Relaxed structures from a DFT study of interstitial H in amorphous In-Ga-Zn oxide (In:Ga:Zn = 5:1:6)

They can include metastable forms and reference structures, such as a clean host or a free molecule. Learned potentials proposed many of the starting structures, and made any amorphous part.

A periodic cell (Ga6HIn30O90Zn36, charge +1), relaxed in r2SCAN:
163
Lattice="12.6607 0 0 0 12.6607 0 0 0 12.6607" pbc="T T T"
O 7.75 0.272 0.101
Zn 0.441 7.097 0.094
O 10.084 3.819 0.191
Zn 2.425 2.292 0.262
O 5.687 7.031 0.275
O 2.178 11.932 0.257
O 11.243 7.965 0.522
O 6.927 3.635 0.647
O 2.783 4.229 0.623
In 3.812 6.05 0.559
In 2.586 9.838 0.641
Zn 5.535 2.357 0.718
O 6.885 9.518 0.819
In 6.216 11.506 0.783
In 6.862 5.63 1.286
In 11.717 0.123 1.376
O 3.263 7.865 1.421
O 8.619 6.952 1.529
O 11.951 2.288 1.643
Zn 5.146 8.58 1.617
O 4.438 10.473 1.57
O 11.754 10.556 1.593
Zn 9.708 10.653 1.633
Zn 8.188 0.82 1.909
Ga 10.332 3.183 1.926
O 0.608 6.641 2.001
O 2.417 1.834 2.149
Zn 2.409 12.519 2.153
O 4.848 5.193 2.256
Zn 7.701 8.497 2.332
O 9.895 12.52 2.343
Zn 11.64 7.785 2.485
O 8.84 2.443 2.633
O 2.028 9.969 2.636
O 6.514 12.547 2.633
O 5.447 2.499 2.653
Zn 0.109 4.952 2.654
In 3.448 3.642 2.836
O 0.499 12.548 2.858
O 10.877 4.603 3.021
Zn 9.468 5.955 3.058
O 8.635 9.979 3.144
O 7.636 5.195 3.247
In 2.111 7.798 3.21
O 6.004 7.787 3.193
Zn 7.228 3.278 3.256
In 0.562 1.967 3.441
In 0.207 10.478 3.438
O 1.407 3.922 3.635
Zn 4.015 10.405 3.556
O 3.454 12.279 3.845
Zn 4.838 6.325 3.858
In 5.047 0.951 3.986
O 2.92 5.984 4.046
O 10.401 7.398 4.029
O 0.203 8.37 3.993
Zn 7.374 11.328 3.967
O 11.288 1.985 4.429
In 10.34 0.138 4.452
O 11.071 10.764 4.536
O 3.64 8.699 4.567
O 5.767 10.575 4.733
O 3.936 2.719 4.847
O 8.348 0.101 4.877
Zn 7.585 6.192 4.933
Zn 10.815 3.797 5.047
Zn 5.828 8.658 4.985
In 9.54 9.22 4.985
Ga 1.7 5.229 5.205
O 1.061 1.168 5.323
O 7.211 2.925 5.262
O 7.783 8.037 5.334
O 12.44 5.046 5.431
Zn 2.312 12.313 5.449
O 1.252 10.634 5.468
H 8.444 4.11 5.622
O 9.064 4.891 5.617
O 5.721 5.643 5.609
In 11.992 7.107 5.607
Zn 5.428 3.658 5.672
O 5.821 0.553 6.016
Ga 7.582 1.292 6.027
Zn 2.341 2.305 6.232
O 1.414 7.065 6.221
In 2.479 9.029 6.263
In 12.085 10.715 6.478
Zn 5.444 11.28 6.512
Zn 12.16 1.404 6.59
O 2.136 4.181 6.649
O 11.172 8.801 6.551
O 8.654 10.349 6.623
O 10.974 12.487 6.607
O 3.085 0.66 7.048
O 10.93 3.011 6.969
O 5.564 8.241 7.039
O 3.635 10.658 7.107
Ga 5.351 6.437 7.247
Zn 7.516 8.89 7.227
Zn 4.84 1.356 7.548
Zn 9.4 5.481 7.489
O 5.28 3.3 7.641
In 12.616 4.135 7.634
O 8.37 1.142 7.689
O 11.239 6.07 7.692
O 0.751 2.187 7.94
In 9.241 11.865 7.928
O 8.665 7.441 8.043
O 3.784 6.078 8.133
Zn 3.401 4.183 8.162
Zn 1.778 6.755 8.181
O 6.174 10.647 8.245
O 0.507 11.048 8.305
O 2.565 8.515 8.354
O 8.497 4.104 8.529
In 10.7 8.116 8.535
In 2.565 11.923 8.528
In 9.873 2.442 8.738
Ga 6.684 3.889 8.757
O 6.289 5.747 8.775
In 4.529 9.369 8.759
O 1.114 5.19 9.096
O 10.391 10.14 9.117
O 4.857 0.666 9.345
O 10.665 0.215 9.368
O 0.006 7.855 9.366
Ga 11.75 11.413 9.479
Zn 1.549 2.075 9.64
O 11.407 3.717 9.748
O 3.162 3.294 9.839
In 7.821 6.809 9.842
In 6.289 11.972 9.863
In 11.918 5.83 9.991
Zn 4.577 6.497 9.95
In 1.353 9.29 10.038
O 8.293 11.694 9.952
O 5.631 8.12 10.092
O 3.137 10.492 10.057
O 2.06 0.324 10.269
O 10.172 6.874 10.308
O 6.46 3.15 10.397
Zn 4.717 2.292 10.507
Zn 9.089 10.014 10.684
O 9.386 2.126 10.802
O 12.618 10.782 10.966
In 1.949 4.572 11.145
O 3.258 6.178 11.215
O 8.224 8.424 11.177
In 9.453 0.126 11.429
O 1.023 2.624 11.543
Zn 3.602 12.335 11.471
O 8.02 5.675 11.618
O 5.314 11.411 11.582
Zn 0.751 12.492 11.618
In 11.574 2.865 11.714
In 8.185 3.579 11.674
O 0.147 5.449 11.841
Zn 6.373 8.569 11.843
O 11.608 0.65 12.029
O 1.237 8.771 12.129
O 4.204 1.575 12.28
In 9.536 7.088 12.312
O 9.906 10.808 12.289
Zn 11.784 9.78 12.464

A periodic cell (Ga6HIn30O90Zn36, charge +1), relaxed in HSE06:
163
Lattice="12.6607 0 0 0 12.6607 0 0 0 12.6607" pbc="T T T"
O 7.793 0.207 0.104
Zn 0.463 7.127 0.087
O 10.103 3.713 0.181
Zn 2.398 2.325 0.293
O 5.699 6.978 0.289
O 2.186 11.931 0.259
O 11.242 7.975 0.501
O 6.929 3.644 0.648
In 3.814 6.029 0.59
In 2.609 9.844 0.643
O 2.744 4.246 0.694
Zn 5.508 2.394 0.751
O 6.874 9.484 0.784
In 6.227 11.473 0.777
In 6.861 5.612 1.322
In 11.718 0.126 1.393
O 3.272 7.849 1.429
O 8.62 6.942 1.52
Zn 5.153 8.553 1.61
O 4.45 10.447 1.572
O 11.751 10.568 1.587
Zn 9.707 10.669 1.63
O 11.967 2.256 1.698
Zn 8.191 0.802 1.903
Ga 10.349 3.151 1.93
O 0.602 6.647 1.994
O 2.419 1.832 2.175
Zn 2.403 12.518 2.162
O 4.842 5.173 2.285
Zn 7.697 8.49 2.319
O 9.908 12.52 2.361
Zn 11.647 7.789 2.461
O 8.845 2.428 2.622
Zn 0.134 4.939 2.62
O 2.02 9.971 2.619
O 6.503 12.536 2.613
O 5.461 2.494 2.679
In 3.433 3.639 2.862
O 0.5 12.539 2.863
O 10.891 4.591 2.992
Zn 9.485 5.946 3.05
O 8.628 9.975 3.135
In 2.111 7.807 3.197
O 6.003 7.78 3.206
Zn 7.252 3.268 3.277
O 7.651 5.192 3.251
In 0.207 10.484 3.43
In 0.568 1.949 3.467
Zn 4.023 10.404 3.554
O 1.396 3.91 3.652
Zn 4.81 6.33 3.872
O 3.464 12.28 3.856
In 5.036 0.957 3.989
O 2.888 5.996 4.043
O 10.412 7.41 4.008
O 0.211 8.385 3.965
Zn 7.365 11.335 3.956
In 10.328 0.132 4.464
O 11.299 1.961 4.477
O 11.066 10.764 4.53
O 3.623 8.7 4.563
O 5.769 10.579 4.738
O 8.342 0.102 4.882
O 3.944 2.735 4.851
Zn 7.569 6.188 4.933
Zn 10.833 3.798 5.034
Zn 5.847 8.67 4.989
In 9.544 9.227 4.97
Ga 1.684 5.234 5.206
O 1.071 1.155 5.333
O 7.226 2.939 5.282
O 7.81 8.034 5.317
O 12.428 5.077 5.419
O 1.227 10.631 5.459
Zn 2.326 12.301 5.471
H 8.446 4.106 5.597
O 9.069 4.881 5.591
O 5.715 5.668 5.632
In 12.012 7.133 5.554
Zn 5.437 3.67 5.693
O 5.812 0.586 6.012
Ga 7.579 1.297 6.029
Zn 2.335 2.307 6.234
O 1.402 7.08 6.207
In 2.461 9.04 6.244
O 11.189 8.79 6.532
In 12.071 10.715 6.465
Zn 5.415 11.304 6.503
Zn 12.141 1.41 6.586
O 2.12 4.187 6.646
O 8.673 10.333 6.641
O 10.965 12.476 6.608
O 10.914 3.041 6.989
O 5.605 8.265 7.045
O 3.081 0.68 7.086
O 3.583 10.691 7.059
Zn 7.571 8.833 7.21
Ga 5.36 6.471 7.274
Zn 9.456 5.447 7.436
Zn 4.841 1.374 7.575
In 12.616 4.14 7.633
O 8.391 1.146 7.677
O 5.283 3.335 7.659
O 11.275 6.042 7.723
O 0.724 2.201 7.941
In 9.233 11.863 7.933
O 8.73 7.4 8.02
O 3.794 6.107 8.145
Zn 3.375 4.227 8.175
Zn 1.741 6.784 8.176
O 2.562 8.538 8.32
O 6.099 10.72 8.251
O 0.477 11.053 8.287
In 10.751 8.097 8.514
In 2.512 11.925 8.516
O 8.488 4.16 8.554
In 9.838 2.475 8.733
In 4.5 9.415 8.735
Ga 6.667 3.938 8.777
O 6.309 5.805 8.804
O 1.115 5.184 9.09
O 10.386 10.087 9.12
O 0.048 7.845 9.348
O 10.647 0.156 9.387
O 4.91 0.736 9.379
Ga 11.729 11.36 9.476
Zn 1.554 2.089 9.634
O 3.145 3.312 9.841
O 11.383 3.711 9.763
In 7.994 6.668 9.81
O 8.264 11.664 9.937
In 6.267 11.983 9.882
In 11.931 5.812 9.992
Zn 4.559 6.545 9.968
In 1.375 9.283 10.041
O 3.104 10.524 10.011
O 5.464 8.216 10.133
O 2.041 0.336 10.259
O 10.223 6.896 10.319
O 6.465 3.211 10.417
Zn 4.723 2.349 10.52
Zn 9.048 9.974 10.658
O 9.354 2.089 10.771
O 12.619 10.749 10.956
O 8.198 8.352 11.111
In 1.939 4.573 11.153
O 3.295 6.106 11.254
In 9.45 0.087 11.399
Zn 3.594 12.42 11.481
O 1.006 2.645 11.551
O 8.122 5.628 11.61
O 5.292 11.491 11.607
Zn 0.755 12.451 11.609
In 11.561 2.806 11.674
In 8.197 3.544 11.695
O 0.171 5.488 11.825
Zn 6.365 8.496 11.81
O 11.607 0.623 12.046
O 1.318 8.766 12.109
O 4.181 1.645 12.29
In 9.533 7.111 12.314
O 9.885 10.768 12.263
Zn 11.736 9.798 12.453

A periodic cell (Ga6In30O90Zn36), relaxed in r2SCAN:
162
Lattice="12.6607 0 0 0 12.6607 0 0 0 12.6607" pbc="T T T"
O 7.771 0.253 0.101
Zn 0.469 7.103 0.079
O 10.072 3.77 0.173
Zn 2.405 2.275 0.257
O 5.703 7.006 0.275
O 2.177 11.951 0.264
O 11.265 7.966 0.495
O 2.805 4.211 0.604
In 3.817 6.05 0.567
In 2.607 9.86 0.645
Zn 5.488 2.369 0.692
O 6.911 3.618 0.663
O 6.901 9.501 0.805
In 6.233 11.498 0.793
In 6.878 5.626 1.31
In 11.717 0.115 1.385
O 3.282 7.883 1.414
O 11.937 2.272 1.643
O 8.64 6.926 1.57
Zn 5.164 8.585 1.604
O 4.459 10.482 1.581
O 11.75 10.548 1.597
Zn 9.7 10.646 1.634
Zn 8.196 0.826 1.905
Ga 10.331 3.198 1.924
O 0.646 6.668 1.992
O 2.362 1.835 2.138
Zn 2.409 12.526 2.185
O 4.833 5.187 2.257
Zn 7.711 8.469 2.343
O 9.894 12.513 2.352
Zn 11.668 7.816 2.451
O 8.843 2.448 2.63
O 5.368 2.489 2.603
O 2.045 10.016 2.635
O 6.536 12.561 2.642
Zn 0.109 4.993 2.662
In 3.437 3.622 2.822
O 0.483 12.555 2.882
O 10.895 4.633 2.958
O 8.624 9.976 3.139
Zn 7.202 3.278 3.208
Zn 9.454 5.939 3.241
In 2.151 7.821 3.213
O 5.995 7.788 3.181
O 7.582 5.186 3.272
In 0.535 1.999 3.444
In 0.211 10.482 3.447
O 1.417 3.949 3.618
Zn 4.043 10.437 3.571
Zn 4.889 6.295 3.864
O 3.495 12.32 3.86
In 5.109 1.009 4.045
O 10.44 7.497 3.961
O 0.25 8.382 3.993
Zn 7.374 11.324 3.961
O 2.951 6.018 4.074
In 10.341 0.144 4.457
O 11.259 2.016 4.451
O 11.066 10.764 4.541
O 3.64 8.735 4.577
O 5.785 10.55 4.733
O 8.362 0.049 4.924
O 3.891 2.721 4.851
Zn 5.853 8.632 4.98
In 9.524 9.215 4.985
O 6.933 2.682 5.074
Zn 10.661 3.802 5.062
Zn 7.645 6.071 5.069
Ga 1.713 5.26 5.202
O 1.041 1.186 5.316
O 7.779 8.004 5.333
O 12.463 5.057 5.416
Zn 2.315 12.343 5.434
O 9.352 5.205 5.457
O 1.247 10.663 5.474
In 11.97 7.097 5.555
Zn 5.374 3.674 5.686
O 5.735 5.632 5.652
Ga 7.546 1.25 6.03
O 5.8 0.472 6.086
Zn 2.325 2.321 6.225
O 1.397 7.086 6.237
In 2.457 9.036 6.261
O 11.185 8.779 6.55
In 12.073 10.709 6.476
Zn 5.439 11.229 6.519
Zn 12.135 1.431 6.583
O 2.146 4.203 6.643
O 8.666 10.327 6.649
O 10.975 12.492 6.612
O 10.906 3.03 6.988
O 5.57 8.247 7.049
O 3.058 0.677 7.059
O 3.618 10.659 7.113
Zn 7.534 8.852 7.234
Zn 9.451 5.458 7.345
Ga 5.349 6.452 7.277
Zn 4.825 1.349 7.562
In 12.619 4.172 7.583
O 8.364 1.165 7.682
O 5.284 3.301 7.652
O 11.29 6.031 7.766
O 0.736 2.222 7.92
In 9.236 11.873 7.925
O 8.708 7.43 8.037
Zn 3.376 4.207 8.175
O 3.781 6.094 8.152
Zn 1.748 6.77 8.199
O 6.166 10.636 8.26
O 0.492 11.031 8.306
O 2.549 8.528 8.361
O 8.496 4.186 8.524
In 10.734 8.089 8.536
In 2.537 11.925 8.518
In 9.85 2.485 8.742
Ga 6.682 3.914 8.756
O 6.284 5.776 8.82
In 4.506 9.382 8.766
O 1.13 5.169 9.1
O 10.395 10.103 9.131
O 10.657 0.183 9.376
O 4.851 0.66 9.358
O 0.026 7.838 9.396
Ga 11.738 11.382 9.485
Zn 1.527 2.089 9.621
O 3.156 3.288 9.833
O 11.395 3.688 9.784
In 7.968 6.678 9.824
O 8.285 11.664 9.944
In 6.279 11.957 9.87
In 11.923 5.789 9.998
Zn 4.582 6.515 9.975
O 5.527 8.177 10.135
In 1.36 9.291 10.053
O 3.12 10.525 10.065
O 2.028 0.337 10.252
O 10.194 6.855 10.342
O 6.461 3.157 10.39
Zn 4.716 2.298 10.491
Zn 9.068 9.97 10.672
O 9.339 2.091 10.773
O 12.618 10.776 10.975
O 8.217 8.362 11.146
In 1.957 4.564 11.152
O 3.253 6.176 11.228
In 9.454 0.097 11.411
O 1.016 2.615 11.539
Zn 3.591 12.344 11.452
O 8.051 5.632 11.647
O 5.31 11.435 11.601
Zn 0.75 12.489 11.619
In 11.575 2.834 11.725
In 8.175 3.536 11.7
Zn 6.382 8.535 11.826
O 0.16 5.445 11.852
O 11.596 0.629 12.034
O 1.268 8.78 12.135
O 4.176 1.576 12.25
O 9.891 10.775 12.281
In 9.535 7.077 12.351
Zn 11.769 9.78 12.458

A periodic cell (Ga6In30O90Zn36), relaxed in HSE06:
162
Lattice="12.6607 0 0 0 12.6607 0 0 0 12.6607" pbc="T T T"
O 7.804 0.198 0.107
Zn 0.488 7.132 0.067
O 10.085 3.661 0.163
Zn 2.391 2.305 0.288
O 5.719 6.956 0.295
O 2.187 11.942 0.259
O 11.264 7.975 0.467
O 6.909 3.631 0.647
In 3.826 6.028 0.596
In 2.632 9.858 0.642
Zn 5.479 2.394 0.737
O 2.76 4.231 0.674
O 6.891 9.473 0.782
In 6.241 11.466 0.785
In 6.882 5.602 1.344
In 11.709 0.117 1.403
O 3.294 7.862 1.424
O 8.642 6.915 1.553
Zn 5.172 8.558 1.604
O 4.468 10.456 1.58
O 11.738 10.56 1.592
Zn 9.69 10.665 1.635
O 11.95 2.243 1.69
Zn 8.192 0.812 1.902
Ga 10.344 3.17 1.928
O 0.637 6.675 1.98
O 2.375 1.828 2.167
Zn 2.395 12.517 2.184
O 4.828 5.165 2.287
Zn 7.711 8.457 2.331
Zn 11.669 7.818 2.419
O 9.9 12.516 2.372
O 8.842 2.438 2.619
O 5.399 2.487 2.649
Zn 0.137 4.974 2.615
O 2.03 10.015 2.61
O 6.517 12.547 2.62
In 3.428 3.618 2.85
O 10.913 4.622 2.925
O 0.48 12.547 2.881
O 8.612 9.974 3.134
Zn 9.479 5.929 3.245
In 2.148 7.827 3.197
O 5.995 7.784 3.198
Zn 7.241 3.27 3.28
O 7.602 5.186 3.274
In 0.208 10.487 3.436
In 0.539 1.981 3.466
O 1.405 3.935 3.632
Zn 4.046 10.427 3.567
Zn 4.86 6.304 3.876
O 10.449 7.516 3.938
O 3.486 12.306 3.868
In 5.07 0.995 4.035
O 0.255 8.397 3.957
Zn 7.364 11.335 3.954
O 2.918 6.028 4.068
In 10.327 0.14 4.472
O 11.264 1.996 4.487
O 11.062 10.767 4.536
O 3.619 8.733 4.569
O 5.782 10.558 4.74
O 8.349 0.066 4.919
O 3.903 2.728 4.856
Zn 5.882 8.648 4.986
In 9.529 9.223 4.97
Zn 10.677 3.806 5.058
Zn 7.635 6.064 5.066
O 7.013 2.771 5.165
Ga 1.697 5.264 5.201
O 1.047 1.175 5.325
O 7.808 8.003 5.32
O 12.453 5.092 5.417
O 9.367 5.219 5.426
In 11.994 7.133 5.493
O 1.22 10.655 5.465
Zn 2.317 12.327 5.456
Zn 5.386 3.677 5.709
O 5.725 5.657 5.665
Ga 7.547 1.267 6.035
O 5.787 0.52 6.061
Zn 2.319 2.322 6.226
O 1.385 7.108 6.222
In 2.445 9.046 6.245
O 11.2 8.767 6.534
In 12.059 10.707 6.466
Zn 5.41 11.265 6.508
Zn 12.119 1.435 6.586
O 2.131 4.207 6.636
O 10.968 12.482 6.613
O 8.687 10.32 6.661
O 10.892 3.054 7.005
O 3.052 0.692 7.09
O 5.612 8.269 7.057
O 3.572 10.691 7.066
Zn 7.593 8.802 7.215
Zn 9.491 5.453 7.306
Ga 5.353 6.481 7.292
Zn 4.823 1.367 7.583
In 12.62 4.179 7.577
O 8.382 1.162 7.676
O 5.272 3.333 7.671
O 11.309 5.997 7.811
O 0.712 2.237 7.922
In 9.231 11.874 7.933
O 8.764 7.397 8.025
Zn 3.338 4.252 8.193
O 3.785 6.121 8.157
Zn 1.699 6.805 8.195
O 2.559 8.549 8.329
O 6.095 10.709 8.263
O 0.467 11.031 8.29
O 8.48 4.236 8.529
In 10.784 8.064 8.521
In 2.492 11.924 8.507
In 9.809 2.527 8.735
In 4.489 9.421 8.741
Ga 6.658 3.96 8.767
O 6.299 5.826 8.833
O 1.133 5.161 9.094
O 10.393 10.043 9.139
O 10.643 0.115 9.4
O 4.899 0.724 9.386
O 0.077 7.828 9.367
Ga 11.723 11.32 9.487
Zn 1.531 2.1 9.618
O 3.139 3.302 9.84
O 11.364 3.676 9.805
In 8.086 6.575 9.79
O 8.257 11.635 9.931
In 6.26 11.971 9.885
In 11.931 5.762 10.002
Zn 4.566 6.551 9.979
O 3.1 10.553 10.019
In 1.391 9.282 10.052
O 2.01 0.343 10.242
O 5.388 8.253 10.183
O 6.465 3.213 10.4
O 10.251 6.883 10.352
Zn 4.723 2.349 10.506
Zn 9.034 9.934 10.648
O 9.298 2.055 10.736
O 12.623 10.734 10.971
O 8.196 8.302 11.092
In 1.951 4.562 11.165
O 3.304 6.094 11.263
In 9.445 0.065 11.383
Zn 3.586 12.416 11.458
O 1.004 2.63 11.551
O 8.147 5.59 11.618
O 5.295 11.505 11.62
Zn 0.753 12.446 11.61
In 11.568 2.774 11.694
In 8.183 3.508 11.707
O 0.185 5.477 11.836
Zn 6.381 8.466 11.807
O 11.596 0.6 12.05
O 1.37 8.757 12.103
O 4.166 1.639 12.267
In 9.528 7.092 12.341
O 9.864 10.747 12.261
Zn 11.705 9.801 12.447

A periodic cell (Ga6HIn30O90Zn36, charge +1), relaxed in r2SCAN:
163
Lattice="12.6607 0 0 0 12.6607 0 0 0 12.6607" pbc="T T T"
O 7.73 0.275 0.133
Zn 0.438 7.101 0.083
O 10.095 3.853 0.184
Zn 2.43 2.286 0.258
O 5.682 7.028 0.275
O 2.175 11.935 0.255
O 11.243 7.96 0.519
O 2.77 4.225 0.633
In 3.811 6.043 0.557
In 2.579 9.835 0.629
Zn 5.56 2.34 0.699
O 6.954 3.62 0.662
O 6.875 9.511 0.821
In 6.208 11.496 0.789
In 6.868 5.629 1.272
In 11.718 0.112 1.376
O 3.255 7.863 1.406
O 8.623 6.95 1.534
Zn 5.14 8.577 1.608
O 4.426 10.473 1.565
O 11.748 10.549 1.592
Zn 9.704 10.642 1.64
O 11.937 2.282 1.673
Ga 10.32 3.198 1.905
Zn 8.18 0.812 1.952
O 0.608 6.64 1.989
O 2.42 1.823 2.145
O 4.854 5.186 2.247
Zn 2.409 12.503 2.158
Zn 7.695 8.494 2.332
O 9.898 12.517 2.344
Zn 11.636 7.773 2.486
O 5.449 2.486 2.634
Zn 0.13 4.942 2.623
O 2.017 9.97 2.623
O 6.508 12.528 2.644
O 8.857 2.445 2.65
In 3.456 3.637 2.817
O 0.496 12.54 2.859
O 10.889 4.604 3.011
Zn 9.458 5.952 3.067
Zn 7.222 3.286 3.226
In 2.113 7.796 3.202
O 5.995 7.797 3.194
O 8.633 9.972 3.15
O 7.621 5.206 3.251
In 0.576 1.958 3.434
In 0.201 10.468 3.44
Zn 4.019 10.401 3.549
O 1.413 3.918 3.63
O 3.459 12.276 3.849
Zn 4.855 6.317 3.851
In 5.061 0.941 3.975
O 2.931 5.98 4.035
O 10.4 7.388 4.036
O 0.204 8.358 3.993
Zn 7.38 11.316 3.995
In 10.335 0.121 4.452
O 11.333 1.959 4.532
O 11.069 10.759 4.54
O 3.625 8.704 4.554
O 5.758 10.573 4.734
O 8.336 0.155 4.816
O 3.962 2.729 4.832
Zn 10.839 3.805 4.978
Zn 7.608 6.2 4.966
Zn 5.836 8.655 4.992
In 9.522 9.208 5.003
O 7.215 2.928 5.245
Ga 1.709 5.232 5.194
O 1.106 1.172 5.305
O 12.45 5.039 5.436
O 7.768 8.044 5.367
H 8.42 4.063 5.508
O 1.246 10.632 5.47
Zn 2.325 12.3 5.459
O 9.055 4.841 5.554
O 5.73 5.651 5.612
In 11.989 7.107 5.614
Zn 5.448 3.673 5.668
O 5.827 0.557 6.014
Ga 7.589 1.298 6.021
Zn 2.404 2.311 6.163
O 1.422 7.049 6.211
In 2.478 9.028 6.253
Zn 12.156 1.429 6.523
O 11.163 8.81 6.544
O 8.609 10.444 6.537
In 12.079 10.721 6.482
Zn 5.421 11.29 6.503
O 2.147 4.169 6.643
O 10.977 12.506 6.603
O 10.854 3.159 7.01
O 5.501 8.263 7.026
O 3.088 0.68 7.056
O 3.62 10.671 7.106
Ga 5.376 6.457 7.249
Zn 7.445 9.045 7.283
Zn 9.666 5.008 7.42
Zn 4.853 1.353 7.55
O 5.299 3.297 7.637
In 0.007 4.131 7.612
O 8.381 1.137 7.678
O 11.223 6.088 7.677
O 0.676 2.164 7.934
In 9.241 11.861 7.921
O 3.813 6.066 8.141
Zn 3.437 4.17 8.15
Zn 1.834 6.73 8.158
O 8.595 7.76 8.16
O 6.173 10.634 8.231
O 2.531 8.516 8.343
O 0.504 11.069 8.305
In 10.645 8.122 8.52
In 2.557 11.937 8.528
O 8.52 4.038 8.611
In 9.918 2.349 8.795
Ga 6.694 3.89 8.764
O 6.331 5.755 8.758
In 4.499 9.367 8.762
O 1.113 5.204 9.082
O 10.392 10.191 9.087
O 4.863 0.654 9.341
O 10.662 0.252 9.363
O 12.596 7.883 9.388
Ga 11.747 11.445 9.476
Zn 1.518 2.07 9.62
O 3.139 3.273 9.812
O 11.415 3.704 9.762
In 7.893 6.791 9.815
In 6.287 11.954 9.863
In 11.919 5.838 9.974
Zn 4.614 6.492 9.961
In 1.317 9.298 10.02
O 3.112 10.494 10.049
O 8.293 11.699 9.957
O 5.592 8.145 10.101
O 2.053 0.334 10.269
O 10.144 6.817 10.301
O 6.434 3.165 10.407
Zn 4.701 2.285 10.496
Zn 9.085 9.999 10.661
O 9.383 2.106 10.853
O 12.601 10.799 10.965
In 1.95 4.562 11.135
O 3.284 6.139 11.206
O 8.239 8.415 11.203
In 9.429 0.11 11.472
O 1.023 2.621 11.543
Zn 3.597 12.337 11.471
O 7.994 5.676 11.628
O 5.307 11.412 11.583
Zn 0.749 12.498 11.622
In 11.576 2.869 11.722
In 8.181 3.589 11.661
O 0.157 5.456 11.823
Zn 6.385 8.551 11.835
O 11.605 0.653 12.037
O 1.226 8.778 12.114
O 4.206 1.576 12.274
In 9.537 7.075 12.316
O 9.893 10.801 12.288
Zn 11.776 9.778 12.459

A periodic cell (Ga6HIn30O90Zn36, charge +1), relaxed in HSE06:
163
Lattice="12.6607 0 0 0 12.6607 0 0 0 12.6607" pbc="T T T"
O 7.771 0.206 0.143
Zn 0.444 7.129 0.078
O 10.113 3.765 0.178
Zn 2.41 2.321 0.283
O 5.69 6.976 0.289
O 2.186 11.931 0.255
O 11.233 7.973 0.507
In 3.809 6.023 0.585
In 2.593 9.839 0.633
Zn 5.536 2.388 0.724
O 6.946 3.654 0.651
O 2.732 4.243 0.703
O 6.859 9.48 0.8
In 6.217 11.465 0.785
In 6.852 5.621 1.334
In 11.721 0.119 1.393
O 3.257 7.848 1.409
O 8.618 6.932 1.523
Zn 5.141 8.552 1.607
O 4.432 10.449 1.564
O 11.751 10.566 1.584
Zn 9.713 10.658 1.639
O 11.952 2.255 1.718
Zn 8.185 0.791 1.948
Ga 10.337 3.169 1.91
O 0.598 6.644 1.982
O 2.419 1.823 2.166
Zn 2.405 12.505 2.164
O 4.84 5.171 2.282
Zn 7.693 8.487 2.321
O 9.915 12.517 2.364
Zn 11.638 7.774 2.47
O 8.854 2.435 2.628
Zn 0.154 4.927 2.592
O 2.007 9.967 2.608
O 6.497 12.515 2.629
O 5.464 2.482 2.655
In 3.44 3.631 2.842
O 0.498 12.534 2.863
O 10.9 4.591 2.991
Zn 9.473 5.941 3.061
O 8.633 9.964 3.142
In 2.105 7.803 3.188
O 5.994 7.781 3.2
Zn 7.244 3.275 3.256
O 7.636 5.202 3.269
In 0.2 10.472 3.432
In 0.58 1.941 3.458
Zn 4.026 10.4 3.548
O 1.4 3.906 3.649
Zn 4.819 6.325 3.874
O 3.471 12.277 3.857
In 5.058 0.942 3.973
O 2.891 5.994 4.036
O 10.405 7.394 4.024
O 0.205 8.369 3.969
Zn 7.377 11.319 3.982
In 10.331 0.114 4.468
O 3.609 8.701 4.545
O 11.069 10.758 4.534
O 11.336 1.941 4.556
O 5.765 10.57 4.737
O 8.338 0.151 4.821
O 3.971 2.738 4.831
Zn 10.855 3.8 4.972
Zn 7.596 6.194 4.981
Zn 5.857 8.659 4.99
In 9.525 9.212 4.995
Ga 1.691 5.239 5.204
O 1.116 1.157 5.315
O 7.224 2.931 5.265
O 12.435 5.059 5.44
O 7.79 8.043 5.359
H 8.432 4.066 5.51
O 9.063 4.838 5.547
O 1.231 10.625 5.461
Zn 2.342 12.286 5.478
O 5.718 5.669 5.631
In 11.998 7.124 5.576
Zn 5.455 3.678 5.69
O 5.82 0.575 6.008
Ga 7.586 1.294 6.022
Zn 2.411 2.313 6.147
O 1.402 7.062 6.202
In 2.471 9.036 6.235
Zn 12.161 1.412 6.537
O 11.176 8.802 6.526
In 12.075 10.714 6.468
Zn 5.412 11.299 6.497
O 2.13 4.166 6.638
O 8.628 10.428 6.554
O 10.978 12.486 6.604
O 10.845 3.165 7.027
O 5.529 8.276 7.027
O 3.083 0.701 7.089
O 3.587 10.703 7.064
Ga 5.369 6.478 7.27
Zn 7.477 9.006 7.275
Zn 9.687 4.992 7.402
Zn 4.854 1.366 7.57
In 0.001 4.131 7.608
O 8.398 1.127 7.666
O 5.295 3.323 7.654
O 11.239 6.069 7.708
O 0.645 2.175 7.948
In 9.241 11.855 7.924
O 8.647 7.73 8.148
Zn 3.405 4.213 8.162
O 3.805 6.095 8.152
Zn 1.761 6.778 8.167
O 6.135 10.664 8.235
O 2.539 8.542 8.307
O 0.485 11.089 8.283
In 10.694 8.118 8.504
In 2.523 11.938 8.518
O 8.508 4.063 8.605
In 4.48 9.396 8.738
In 9.888 2.357 8.794
Ga 6.681 3.927 8.778
O 6.343 5.795 8.769
O 1.106 5.192 9.072
O 10.397 10.166 9.081
O 0.007 7.868 9.33
O 10.649 0.229 9.369
O 4.916 0.701 9.365
Ga 11.737 11.427 9.463
Zn 1.53 2.081 9.617
O 3.126 3.29 9.815
O 11.378 3.701 9.78
In 8.007 6.712 9.778
O 8.277 11.677 9.944
In 6.273 11.948 9.872
In 11.92 5.821 9.968
Zn 4.588 6.524 9.97
In 1.338 9.301 10.018
O 3.094 10.516 10.006
O 5.468 8.208 10.131
O 2.046 0.342 10.261
O 10.215 6.888 10.315
O 6.439 3.217 10.422
Zn 4.71 2.328 10.499
Zn 9.065 9.973 10.64
O 9.346 2.075 10.835
O 12.602 10.78 10.944
In 1.935 4.567 11.135
O 3.314 6.072 11.243
O 8.215 8.373 11.156
In 9.424 0.082 11.45
Zn 3.6 12.409 11.483
O 1.008 2.644 11.55
O 8.098 5.647 11.576
O 5.296 11.478 11.601
Zn 0.759 12.464 11.614
In 11.563 2.819 11.69
In 8.19 3.575 11.675
O 0.176 5.497 11.799
Zn 6.375 8.487 11.814
O 11.608 0.633 12.053
O 1.278 8.784 12.095
O 4.189 1.641 12.28
In 9.526 7.101 12.312
O 9.887 10.776 12.264
Zn 11.748 9.796 12.448
